Relaxed structures from a DFT study of Cl on O's site in amorphous In-Ga oxide (In:Ga = 2:1)

They can include metastable forms and reference structures, such as a clean host or a free molecule. Learned potentials proposed many of the starting structures, and made any amorphous part.

A periodic cell (ClGa24In48O107, charge +1), relaxed in r2SCAN:
180
Lattice="13.2038 0 0 0 13.2038 0 0 0 13.2038" pbc="T T T"
O 12.083 0.336 0.04
O 11.01 3.006 0.012
In 4.08 5.554 0.037
In 2.393 1.494 0.176
O 0.085 5.717 0.163
In 7.664 5.421 0.289
In 5.474 2.487 0.381
O 8.853 0.637 0.496
Ga 4.664 10.913 0.47
O 10.116 5.6 0.623
O 2.896 10.384 0.714
O 5.754 4.459 0.759
In 10.272 7.643 0.863
In 12.428 10.173 0.904
Ga 12.278 1.964 0.965
O 8.359 3.56 1.067
In 10.435 12.601 1.11
Ga 1.861 11.854 1.202
O 12.163 8.199 1.325
Ga 2.903 8.64 1.309
O 3.597 2.616 1.509
O 6.201 0.904 1.551
O 6.699 6.533 1.94
In 0.071 6.553 2.002
O 2.589 0.135 2.062
O 3.762 5.355 2.124
O 7.41 9.323 2.123
In 10.091 4.182 2.197
O 5.119 11.276 2.233
O 0.621 11.067 2.287
O 11.097 10.932 2.36
O 11.755 0.555 2.484
O 11.924 3.028 2.535
O 1.509 8.091 2.466
O 8.838 12.378 2.646
In 8.028 1.069 2.654
Ga 5.622 5.225 2.695
O 4.127 8.477 2.707
In 4.742 -0.001 2.837
Ga 2.824 3.765 2.799
O 11.698 5.594 2.949
O 9.639 8.165 2.861
In 9.14 10.354 2.923
Ga 7.941 7.378 2.994
O 1.456 5.28 3.218
O 1.427 2.591 3.318
O 8.841 5.664 3.442
In 5.74 9.644 3.4
O 9.426 2.389 3.457
O 6.64 3.984 3.627
In 3.013 6.829 3.6
In 12.422 12.114 3.659
Ga 2.027 0.935 3.752
Ga 11.094 1.67 3.871
In 13.126 4.028 4.079
In 0.818 9.309 4.079
O 6.334 0.659 4.179
O 4.845 6.104 4.266
O 3.854 3.42 4.352
In 10.647 6.521 4.522
O 6.987 8.056 4.516
O 3.564 0.276 4.564
O 0.816 0.002 4.772
In 5.725 2.557 4.846
Ga 8.085 4.518 4.847
O 12.356 7.965 4.864
O 9.716 10.386 4.939
O 12.613 10.531 4.935
O 6.736 10.929 4.862
O 11.207 0.046 5.029
O 2.358 10.325 5.103
O 1.977 7.712 5.235
O 12.058 2.55 5.265
O 12.202 5.321 5.525
Ga 5.808 6.78 5.617
Ga 11.25 9.345 5.563
Ga 6.845 12.655 5.568
O 9.638 4.984 5.749
O 8.441 0.32 5.888
O 7.541 2.986 5.881
In 7.993 9.452 5.883
O 9.789 7.931 5.987
O 1.411 4.571 6.125
In 2.388 12.201 6.119
In 3.408 4.199 6.239
O 7.193 5.723 6.153
In 0.434 6.615 6.214
Cl 5.021 8.803 6.338
In 9.983 12.152 6.35
In 12.665 0.765 6.458
Ga 2.735 9.115 6.499
O 4.941 2.829 6.846
In 11.116 3.947 6.806
O 4.662 5.759 6.944
Ga 8.386 1.83 7.106
O 11.188 10.227 7.209
O 5.936 13.041 7.181
O 8.438 11.045 7.281
O 3.035 0.563 7.412
In 8.855 6.583 7.425
O 10.154 2.246 7.512
O 0.689 12.403 7.462
O 3.045 10.65 7.553
Ga 4.706 1.144 7.686
O 0.588 1.979 7.714
Ga 0.982 3.756 7.839
In 6.233 4.465 7.802
O 2.44 7.862 7.84
O 7.733 8.465 7.769
O 11.275 12.952 7.891
O 12.991 7.334 8.01
O 12.608 4.484 8.236
O 10.097 5.13 8.33
O 7.534 3.063 8.545
O 2.658 4.266 8.494
In 9.667 9.586 8.518
O 8.325 0.568 8.649
In 12.52 11.259 8.584
In 3.72 6.37 8.757
In 7.196 11.952 8.783
O 7.452 5.83 8.921
In 1.537 0.522 8.97
O 5.681 10.459 9.047
O 10.062 7.674 9.234
Ga 1.097 8.021 9.187
Ga 3.86 10.728 9.16
In 10.381 1.137 9.312
In 11.749 6.109 9.291
Ga 6.751 8.903 9.351
O 4.918 1.708 9.473
O 5.246 7.69 9.602
O 0.591 9.771 9.589
O 5.04 4.86 9.684
In 8.849 4.445 9.86
O 8.216 10.357 9.888
O 11.076 10.399 9.942
O 3.081 12.36 9.911
In 7.146 1.707 10.074
In 3.578 3.362 10.314
O 2.437 7.073 10.306
O 0.138 12.423 10.341
O 1.833 2.08 10.395
O 12.134 1.635 10.528
Ga 6.367 6.188 10.535
O 9.214 2.522 10.61
O 13.022 7.241 10.635
O 6.553 12.9 10.624
O 3.26 9.913 10.704
O 7.54 7.904 10.784
O 10.222 12.965 10.927
In 4.503 0.165 11.012
O 13.035 4.463 10.994
O 10.293 5.74 10.998
Ga 9.346 7.423 11.007
In 12.248 9.119 11.117
Ga 0.264 2.694 11.195
In 1.612 11.138 11.222
In 9.586 10.992 11.395
O 7.529 4.957 11.456
In 4.076 8.19 11.454
Ga 12.002 13.195 11.46
In 1.26 5.972 11.695
O 2.843 4.578 11.91
O 10.408 8.576 12.031
O 4.034 1.919 12.081
O 5.386 6.658 12.089
O 6.941 1.847 12.177
In 11.568 4.892 12.489
O 0.447 9.901 12.451
In 9.049 2.43 12.674
O 8.01 11.004 12.834
O 1.896 12.675 12.76
In 7.104 12.914 12.838
O 5.247 9.392 12.884
O 11.055 11.16 12.855
O 5.001 12.487 12.867
O 0.59 2.448 13.092
O 2.874 7.407 13.148
In 7.229 9.061 13.135
O 8.39 7.412 13.17

A periodic cell (ClGa24In48O107, charge +1), relaxed in HSE06:
180
Lattice="13.2038 0 0 0 13.2038 0 0 0 13.2038" pbc="T T T"
O 12.038 0.302 0.013
In 4.077 5.565 0.047
O 8.367 7.447 0.025
O 0.096 5.738 0.142
In 2.382 1.492 0.181
In 7.626 5.462 0.274
In 5.444 2.493 0.385
O 8.826 0.651 0.494
Ga 4.666 10.923 0.476
O 10.175 5.626 0.616
O 2.903 10.39 0.736
O 5.742 4.461 0.761
In 10.28 7.656 0.839
Ga 12.24 1.943 0.931
In 12.403 10.185 0.916
O 8.378 3.638 1.03
In 10.401 12.596 1.115
Ga 1.86 11.859 1.197
O 12.164 8.211 1.327
Ga 2.916 8.651 1.341
O 3.555 2.653 1.484
O 6.166 0.941 1.587
O 6.704 6.532 1.967
In 0.07 6.558 1.981
O 2.588 0.145 2.057
O 3.767 5.369 2.135
In 10.084 4.209 2.18
O 7.41 9.362 2.154
O 5.114 11.281 2.243
O 0.605 11.091 2.261
O 11.099 10.954 2.389
O 11.745 0.552 2.463
O 11.893 3.028 2.499
O 1.509 8.087 2.486
O 8.807 12.351 2.62
In 8.005 1.029 2.661
Ga 5.617 5.236 2.71
O 4.122 8.496 2.748
Ga 2.818 3.772 2.812
O 9.636 8.177 2.833
In 9.165 10.344 2.938
In 4.736 13.192 2.86
O 11.721 5.594 2.956
Ga 7.957 7.378 3.002
O 1.453 5.271 3.208
O 1.431 2.591 3.349
O 9.409 2.357 3.404
In 5.745 9.656 3.413
O 8.867 5.668 3.452
O 6.641 4.011 3.648
In 3.009 6.828 3.609
In 12.424 12.111 3.655
Ga 2.014 0.924 3.753
Ga 11.075 1.661 3.845
In 13.101 4.016 4.036
In 0.809 9.274 4.114
O 6.315 0.659 4.204
O 4.833 6.111 4.283
O 3.87 3.42 4.355
In 10.669 6.499 4.537
O 6.998 8.06 4.523
O 3.536 0.237 4.558
In 5.746 2.574 4.85
O 0.804 13.194 4.771
Ga 8.091 4.531 4.859
O 12.355 7.945 4.899
O 12.59 10.502 4.899
O 6.71 10.928 4.897
O 11.204 0.035 5.018
O 9.7 10.377 4.955
O 2.32 10.31 5.141
O 12.036 2.538 5.236
O 1.979 7.694 5.25
O 12.223 5.285 5.517
Ga 5.817 6.778 5.619
Ga 11.24 9.332 5.573
Ga 6.833 12.657 5.591
O 9.652 4.981 5.749
O 8.435 0.31 5.905
O 7.56 2.981 5.87
In 7.985 9.459 5.894
O 9.794 7.916 5.976
O 1.447 4.585 6.146
In 2.383 12.19 6.13
In 3.43 4.206 6.239
O 7.2 5.725 6.16
In 0.443 6.582 6.202
Cl 5.029 8.792 6.341
In 9.981 12.152 6.347
In 12.665 0.76 6.44
Ga 2.747 9.114 6.521
O 4.949 2.828 6.841
In 11.118 3.934 6.802
O 4.674 5.752 6.96
Ga 8.382 1.83 7.111
O 11.195 10.224 7.214
O 5.942 13.052 7.203
O 8.449 11.048 7.291
O 3.05 0.542 7.416
In 8.866 6.585 7.425
O 10.143 2.255 7.526
O 0.687 12.4 7.463
O 3.08 10.654 7.557
Ga 4.707 1.152 7.695
O 0.61 1.969 7.673
Ga 0.994 3.748 7.829
In 6.231 4.474 7.822
O 7.748 8.469 7.769
O 2.474 7.875 7.865
O 11.276 12.955 7.874
O 13.04 7.281 8.007
O 12.606 4.449 8.23
O 10.101 5.129 8.323
O 7.516 3.056 8.543
O 2.66 4.263 8.507
In 9.678 9.593 8.518
In 12.518 11.264 8.587
O 8.321 0.571 8.66
In 3.737 6.377 8.772
In 7.202 11.951 8.79
In 1.549 0.523 8.949
O 7.467 5.818 8.914
O 5.697 10.458 9.066
O 10.09 7.675 9.19
Ga 1.111 8.014 9.188
Ga 3.875 10.728 9.174
In 10.366 1.132 9.303
In 11.768 6.089 9.269
Ga 6.771 8.9 9.355
O 4.907 1.722 9.481
O 5.261 7.695 9.621
O 0.585 9.762 9.581
O 5.043 4.868 9.685
In 8.856 4.438 9.851
O 8.235 10.358 9.882
O 3.093 12.36 9.922
O 11.084 10.391 9.951
In 7.138 1.713 10.076
In 3.571 3.371 10.31
O 2.45 7.073 10.318
O 0.151 12.433 10.326
O 1.828 2.086 10.365
O 12.13 1.649 10.495
Ga 6.383 6.199 10.537
O 9.187 2.518 10.616
O 13.033 7.232 10.616
O 6.541 12.921 10.612
O 3.257 9.911 10.713
O 7.58 7.875 10.758
Ga 9.379 7.406 10.947
O 10.254 12.944 10.899
In 4.499 0.177 11.018
O 13.049 4.458 10.998
O 10.313 5.722 10.966
In 12.255 9.099 11.104
Ga 0.266 2.689 11.177
In 1.61 11.144 11.215
Ga 12.017 0.025 11.425
In 9.584 11.002 11.386
O 7.55 4.979 11.451
In 4.09 8.198 11.473
In 1.265 5.956 11.674
O 2.859 4.593 11.907
O 10.436 8.508 12.004
O 4.015 1.914 12.088
O 5.385 6.652 12.09
O 6.916 1.855 12.182
O 0.385 9.971 12.433
In 11.578 4.893 12.477
In 9.024 2.451 12.681
O 7.97 11.026 12.782
O 1.905 12.675 12.758
In 7.095 12.931 12.816
O 5.263 9.403 12.899
O 5.014 12.488 12.861
O 10.911 11.074 12.951
O 0.568 2.398 13.069
O 11.005 2.999 13.165
O 2.909 7.43 13.173
In 7.239 9.105 13.195

A periodic cell (Ga24In48O108), relaxed in r2SCAN:
180
Lattice="13.2038 0 0 0 13.2038 0 0 0 13.2038" pbc="T T T"
O 12.067 0.363 0.047
O 11.01 3.029 0.018
In 4.078 5.531 0.031
O 8.355 7.452 0.004
In 7.204 9.094 0.129
In 2.39 1.481 0.178
O 0.112 5.675 0.171
In 7.662 5.435 0.288
In 5.471 2.466 0.402
O 8.864 0.641 0.512
O 10.1 5.61 0.614
Ga 4.674 10.866 0.576
O 2.888 10.358 0.708
O 5.76 4.443 0.757
In 10.249 7.654 0.855
In 12.44 10.153 0.893
Ga 12.278 1.982 0.961
O 8.36 3.567 1.08
In 10.441 12.595 1.116
O 12.16 8.169 1.246
Ga 1.875 11.845 1.19
Ga 2.853 8.601 1.281
O 3.583 2.62 1.493
O 6.2 0.886 1.584
In 0.064 6.541 1.999
O 6.706 6.515 1.959
O 2.613 0.115 2.062
O 3.757 5.33 2.108
In 10.085 4.193 2.207
O 0.605 11.086 2.249
O 7.303 9.337 2.27
O 11.065 10.906 2.332
O 5.065 11.185 2.36
O 11.758 0.542 2.494
O 11.922 3.026 2.54
O 1.473 8.085 2.46
O 4.123 8.385 2.608
In 8.028 1.083 2.676
Ga 5.626 5.202 2.702
O 8.838 12.393 2.67
Ga 2.811 3.75 2.793
O 9.617 8.193 2.837
O 11.681 5.601 2.947
In 9.087 10.365 2.949
In 4.767 13.145 2.877
Ga 7.914 7.413 3.019
O 1.45 5.248 3.208
O 1.422 2.554 3.31
O 9.438 2.382 3.469
O 8.841 5.68 3.459
O 6.661 3.942 3.608
In 3.051 6.807 3.595
In 12.422 12.085 3.641
In 5.548 9.549 3.688
Ga 2.039 0.906 3.756
Ga 11.099 1.652 3.877
In 13.135 4.001 4.086
O 6.34 0.655 4.215
In 0.874 9.267 4.151
O 3.838 3.373 4.345
O 4.858 6.009 4.277
In 10.636 6.517 4.533
O 3.572 0.253 4.579
O 7.047 8.049 4.575
O 0.83 13.166 4.769
In 5.722 2.557 4.856
Ga 8.03 4.581 4.867
O 12.357 7.945 4.873
O 12.624 10.502 4.91
O 11.221 0.021 5.03
O 2.466 10.296 5.038
O 9.702 10.393 4.956
O 6.683 10.939 4.977
O 1.99 7.652 5.211
O 12.059 2.527 5.275
O 12.182 5.297 5.521
Ga 5.7 6.926 5.62
O 4.787 8.568 5.623
Ga 11.246 9.338 5.554
Ga 6.835 12.668 5.625
O 9.596 5.007 5.79
O 8.44 0.333 5.927
O 7.516 3.03 5.925
In 7.963 9.466 5.916
O 9.814 7.937 5.999
O 1.405 4.526 6.098
O 7.121 5.789 6.132
In 2.449 12.142 6.114
In 3.42 4.228 6.21
In 0.448 6.585 6.167
In 12.709 0.724 6.441
Ga 3.151 9.053 6.354
In 9.99 12.158 6.36
In 11.098 3.932 6.808
O 4.925 2.833 6.854
O 4.644 5.785 6.942
Ga 8.363 1.84 7.144
O 11.218 10.225 7.199
O 5.961 13.072 7.242
O 8.479 11.042 7.328
O 3.046 0.545 7.413
In 8.845 6.569 7.402
O 3.316 10.635 7.425
O 10.132 2.25 7.544
O 0.743 12.349 7.462
Ga 4.702 1.151 7.712
O 0.598 1.942 7.715
In 6.25 4.47 7.749
Ga 0.993 3.723 7.821
O 2.643 7.956 7.809
O 7.712 8.448 7.762
O 11.309 12.951 7.886
O 13.139 7.263 8.018
O 12.613 4.439 8.223
O 10.122 5.135 8.341
O 2.661 4.241 8.476
In 9.698 9.584 8.512
O 7.507 3.04 8.564
In 12.544 11.246 8.579
O 8.333 0.555 8.69
In 3.751 6.362 8.757
In 7.229 11.934 8.831
O 7.473 5.79 8.902
In 1.56 0.495 8.971
Ga 1.239 8.064 9.092
O 5.737 10.433 9.079
Ga 3.911 10.694 9.12
O 10.116 7.674 9.195
In 10.39 1.113 9.328
In 11.802 6.085 9.282
Ga 6.783 8.87 9.367
O 4.912 1.681 9.508
O 5.273 7.671 9.614
O 0.632 9.754 9.56
O 5.056 4.842 9.67
In 8.866 4.429 9.856
O 8.252 10.314 9.921
O 11.116 10.38 9.935
O 3.112 12.32 9.902
In 7.138 1.695 10.102
In 3.585 3.343 10.299
O 2.435 7.067 10.267
O 0.154 12.394 10.349
O 1.835 2.059 10.397
O 12.134 1.587 10.547
Ga 6.391 6.159 10.531
O 9.218 2.51 10.623
O 3.273 9.87 10.649
O 13 7.199 10.662
O 7.581 7.811 10.733
O 6.56 12.875 10.67
O 10.215 12.914 10.92
O 13.033 4.441 10.988
O 10.3 5.745 10.993
Ga 9.383 7.428 10.953
In 4.507 0.111 11.061
In 12.287 9.082 11.091
Ga 0.256 2.668 11.191
In 1.643 11.107 11.21
In 9.619 10.918 11.429
O 7.538 4.92 11.462
In 4.11 8.179 11.451
Ga 11.991 13.13 11.481
In 1.263 5.972 11.679
O 2.849 4.571 11.881
O 10.39 8.613 12.004
O 4.042 1.88 12.097
O 5.395 6.63 12.09
O 6.945 1.829 12.205
O 0.474 9.87 12.435
In 11.575 4.91 12.487
In 9.049 2.439 12.687
O 1.922 12.662 12.744
O 11.146 11.208 12.814
O 5.26 9.402 12.879
O 8.072 10.991 12.922
O 5.029 12.431 12.932
In 7.126 12.892 12.866
O 0.594 2.442 13.09
O 2.851 7.383 13.099

A periodic cell (ClGa24In48O107, charge -1), relaxed in r2SCAN:
180
Lattice="13.2038 0 0 0 13.2038 0 0 0 13.2038" pbc="T T T"
O 12.053 0.378 0.045
In 4.093 5.54 0.119
In 2.389 1.496 0.169
In 7.771 5.418 0.202
O 0.099 5.74 0.211
O 8.829 0.625 0.481
In 5.5 2.39 0.545
O 5.806 4.414 0.497
Ga 4.627 10.842 0.479
O 10.159 5.635 0.702
O 2.855 10.322 0.745
In 10.308 7.679 0.919
In 12.399 10.199 0.91
Ga 12.283 1.997 0.954
O 8.442 3.597 1.01
Ga 1.872 11.836 1.224
In 10.408 12.648 1.163
O 6.145 0.56 1.433
O 12.199 8.227 1.399
Ga 2.898 8.573 1.382
O 3.522 2.698 1.455
O 6.815 6.343 1.889
O 2.613 0.128 2.067
In 0.147 6.567 2.061
O 7.428 9.286 2.065
In 10.091 4.179 2.251
O 4.025 5.288 2.269
O 0.594 11.089 2.289
O 5.049 11.176 2.253
Ga 5.903 4.775 2.447
O 11.046 10.935 2.372
O 11.789 0.556 2.499
O 11.938 3.048 2.513
In 7.88 1.161 2.626
O 1.55 8.073 2.563
O 6.307 2.905 2.67
O 4.202 8.383 2.677
O 8.812 12.458 2.693
Ga 2.845 3.786 2.838
O 9.625 8.123 2.909
In 9.062 10.41 2.936
In 4.747 13.096 2.909
O 11.75 5.611 2.995
Ga 7.931 7.313 2.974
O 1.549 5.265 3.217
O 1.422 2.579 3.329
O 9.442 2.358 3.382
In 5.762 9.577 3.394
O 8.857 5.594 3.512
In 12.409 12.106 3.671
Ga 2.017 0.925 3.753
Ga 11.078 1.663 3.861
In 3.318 6.763 3.856
In 13.154 4.032 4.083
In 0.838 9.296 4.128
O 6.28 0.61 4.223
O 6.201 4.926 4.31
O 3.798 3.366 4.408
O 6.937 7.993 4.437
In 10.66 6.573 4.539
O 3.512 0.202 4.586
In 5.778 2.673 4.712
O 0.787 0.014 4.783
O 6.776 10.907 4.818
O 12.312 7.979 4.921
O 9.69 10.416 4.937
O 12.614 10.53 4.948
O 11.186 0.05 5.032
Ga 8.03 4.783 5.056
O 2.393 10.353 5.099
O 12.024 2.571 5.255
Ga 5.591 6.484 5.328
O 1.924 7.773 5.306
O 12.204 5.322 5.543
Ga 11.214 9.385 5.573
Ga 6.84 12.635 5.575
O 7.605 3.077 5.752
O 8.403 0.373 5.903
O 9.626 5.19 5.901
In 7.946 9.403 5.884
O 9.751 8.014 6.028
In 2.384 12.211 6.131
O 1.378 4.532 6.17
In 0.437 6.617 6.234
In 3.353 4.008 6.324
O 7.141 5.955 6.349
In 9.938 12.183 6.343
In 12.65 0.783 6.447
Cl 5.056 8.803 6.374
Ga 2.8 9.131 6.501
O 5.031 2.779 6.806
In 11.101 4.004 6.828
O 4.577 5.634 6.894
Ga 8.358 1.902 7.074
O 11.166 10.27 7.223
O 8.389 11.076 7.249
O 5.907 12.973 7.194
O 3.032 0.604 7.42
O 10.128 2.305 7.496
In 8.858 6.67 7.524
O 0.677 12.424 7.469
O 3.008 10.672 7.58
Ga 4.732 1.139 7.664
O 0.561 1.976 7.73
In 6.222 4.549 7.817
Ga 0.945 3.752 7.885
O 2.483 7.902 7.886
O 7.763 8.547 7.853
O 11.251 12.987 7.882
O 13.027 7.29 8.062
O 12.573 4.463 8.296
O 10.117 5.181 8.403
O 7.515 3.103 8.495
O 2.637 4.211 8.535
In 9.644 9.636 8.536
O 8.303 0.623 8.635
In 12.507 11.291 8.588
In 3.721 6.374 8.723
In 7.185 11.986 8.779
In 1.535 0.536 8.979
O 7.459 5.878 8.998
O 5.659 10.488 9.123
Ga 1.124 8.032 9.211
Ga 3.834 10.72 9.179
In 10.359 1.171 9.29
O 10.071 7.732 9.31
In 11.771 6.112 9.371
Ga 6.718 8.936 9.382
O 4.914 1.722 9.465
O 5.243 7.689 9.61
O 0.574 9.781 9.585
O 5.022 4.876 9.682
In 8.859 4.481 9.879
O 8.229 10.445 9.9
O 3.051 12.358 9.921
O 11.072 10.445 9.954
In 7.129 1.754 10.079
O 2.443 7.05 10.315
O 1.824 2.082 10.424
In 3.587 3.359 10.373
O 0.121 12.444 10.354
O 12.125 1.663 10.511
O 9.197 2.549 10.588
Ga 6.329 6.198 10.551
O 6.556 12.939 10.604
O 13.043 7.264 10.685
O 3.215 9.889 10.712
O 7.524 8.011 10.848
O 10.21 13.015 10.919
In 4.502 0.165 10.995
O 13.038 4.5 11.022
O 10.291 5.782 11.07
Ga 9.343 7.476 11.088
In 12.244 9.142 11.102
Ga 0.247 2.719 11.201
In 1.597 11.157 11.241
O 7.525 4.974 11.421
In 9.589 11.047 11.413
Ga 11.983 0.028 11.468
In 4.04 8.169 11.472
In 1.285 5.988 11.75
O 2.854 4.586 11.95
O 4.06 1.881 12.115
O 5.351 6.659 12.092
O 10.449 8.629 12.084
O 6.939 1.843 12.199
In 11.581 4.925 12.544
O 0.417 9.927 12.454
In 9.067 2.39 12.657
O 4.963 12.314 12.73
O 8.005 10.99 12.83
O 1.867 12.666 12.788
In 7.058 12.876 12.826
O 5.224 9.316 12.913
O 11.047 11.233 12.876
O 0.59 2.461 13.082
O 8.463 7.423 13.119
In 7.228 9.041 13.056
O 11.033 3.01 13.153
O 2.841 7.353 13.191

A periodic cell (ClGa24In48O107, charge -1), relaxed in HSE06:
180
Lattice="13.2038 0 0 0 13.2038 0 0 0 13.2038" pbc="T T T"
O 12.019 0.353 0.02
O 2.868 7.372 0.012
In 4.096 5.551 0.119
In 2.39 1.491 0.182
In 7.761 5.444 0.2
O 0.095 5.768 0.19
O 8.814 0.635 0.469
In 5.485 2.402 0.549
O 5.801 4.421 0.501
Ga 4.63 10.846 0.484
O 10.183 5.641 0.696
O 2.863 10.325 0.767
Ga 12.257 1.979 0.923
In 10.313 7.675 0.91
In 12.37 10.203 0.918
O 8.455 3.636 0.986
Ga 1.865 11.838 1.209
In 10.38 12.645 1.166
O 6.125 0.575 1.438
O 12.194 8.233 1.402
Ga 2.899 8.58 1.413
O 3.51 2.704 1.455
O 6.837 6.335 1.908
In 0.147 6.567 2.047
O 2.609 0.127 2.059
O 7.437 9.339 2.075
In 10.088 4.184 2.238
O 0.566 11.12 2.25
O 4.027 5.295 2.266
O 5.051 11.179 2.259
O 11.037 10.949 2.394
O 11.774 0.548 2.482
O 11.923 3.043 2.48
Ga 5.902 4.778 2.45
In 7.863 1.147 2.626
O 1.536 8.075 2.576
O 6.307 2.91 2.67
O 4.194 8.405 2.716
O 8.786 12.451 2.672
Ga 2.846 3.788 2.849
O 9.621 8.119 2.889
In 9.075 10.412 2.948
In 4.744 13.088 2.916
O 11.763 5.61 2.995
Ga 7.953 7.291 3
O 1.537 5.248 3.203
O 9.437 2.339 3.343
O 1.434 2.571 3.357
In 5.78 9.583 3.395
O 8.882 5.584 3.53
In 12.406 12.096 3.662
Ga 2.007 0.903 3.75
Ga 11.065 1.647 3.845
In 3.342 6.763 3.874
In 13.138 4.014 4.045
O 6.266 0.616 4.229
In 0.825 9.249 4.169
O 6.224 4.926 4.311
O 3.815 3.386 4.415
O 6.955 8.006 4.438
O 3.493 0.163 4.573
In 10.68 6.552 4.551
In 5.788 2.687 4.71
O 6.76 10.909 4.845
O 0.777 13.201 4.779
O 9.675 10.41 4.947
O 12.588 10.496 4.905
O 11.186 0.036 5.025
O 12.305 7.954 4.961
Ga 8.042 4.778 5.072
O 2.345 10.331 5.141
O 12.011 2.555 5.23
Ga 5.596 6.466 5.34
O 1.924 7.745 5.324
O 12.222 5.284 5.531
Ga 11.2 9.373 5.583
Ga 6.832 12.642 5.584
O 7.616 3.068 5.741
O 8.399 0.366 5.918
O 9.64 5.192 5.911
In 7.946 9.411 5.893
O 9.746 8.006 6.022
In 2.379 12.193 6.14
O 1.405 4.544 6.193
In 0.443 6.579 6.233
In 3.37 4.03 6.326
In 9.936 12.184 6.343
In 12.654 0.775 6.43
O 7.147 5.941 6.358
Cl 5.056 8.797 6.357
Ga 2.807 9.122 6.522
O 5.027 2.78 6.801
In 11.104 3.999 6.83
O 4.59 5.634 6.923
Ga 8.352 1.903 7.08
O 11.169 10.268 7.228
O 5.918 12.992 7.206
O 8.402 11.079 7.259
O 3.045 0.577 7.421
O 10.116 2.319 7.507
In 8.861 6.673 7.525
O 0.674 12.419 7.471
O 3.036 10.67 7.586
Ga 4.731 1.148 7.67
O 0.577 1.967 7.698
In 6.219 4.556 7.843
O 7.771 8.551 7.85
Ga 0.954 3.744 7.883
O 2.503 7.906 7.91
O 11.252 12.994 7.866
O 13.057 7.254 8.057
O 12.575 4.446 8.292
O 10.118 5.184 8.405
O 7.496 3.096 8.495
O 2.64 4.209 8.544
In 9.651 9.64 8.539
O 8.303 0.626 8.646
In 12.501 11.297 8.592
In 3.733 6.386 8.746
In 7.188 11.988 8.781
In 1.548 0.537 8.958
O 7.468 5.87 8.997
O 5.672 10.489 9.129
Ga 1.126 8.028 9.212
Ga 3.846 10.724 9.19
In 10.349 1.174 9.279
O 10.079 7.734 9.289
In 11.777 6.106 9.355
Ga 6.73 8.938 9.382
O 4.903 1.734 9.472
O 5.252 7.698 9.623
O 0.566 9.776 9.579
O 5.022 4.888 9.691
In 8.864 4.484 9.88
O 8.245 10.455 9.892
O 3.062 12.362 9.928
O 11.078 10.44 9.963
In 7.121 1.754 10.079
O 2.451 7.058 10.331
O 0.133 12.458 10.338
O 1.821 2.091 10.392
In 3.579 3.368 10.369
O 12.124 1.684 10.485
O 9.175 2.552 10.592
Ga 6.342 6.221 10.557
O 6.54 12.956 10.593
O 13.049 7.26 10.665
O 3.215 9.896 10.722
O 7.546 8.001 10.833
O 10.243 13.008 10.89
In 4.496 0.177 11.002
O 13.051 4.497 11.032
O 10.305 5.774 11.052
Ga 9.359 7.469 11.065
In 12.248 9.13 11.095
Ga 0.256 2.719 11.188
In 1.593 11.165 11.23
Ga 12.002 0.067 11.434
O 7.546 5.01 11.423
In 9.586 11.074 11.4
In 4.045 8.183 11.492
In 1.286 5.979 11.736
O 2.864 4.6 11.949
O 4.044 1.88 12.122
O 5.342 6.663 12.088
O 10.483 8.568 12.074
O 6.921 1.849 12.198
O 0.366 9.99 12.44
In 11.585 4.926 12.535
In 9.051 2.402 12.659
O 4.967 12.313 12.726
O 7.97 11.014 12.777
O 1.881 12.668 12.778
In 7.041 12.894 12.825
O 5.245 9.328 12.921
O 10.93 11.168 12.949
O 0.582 2.416 13.064
O 11.03 3.007 13.115
O 8.454 7.45 13.142
In 7.246 9.076 13.088
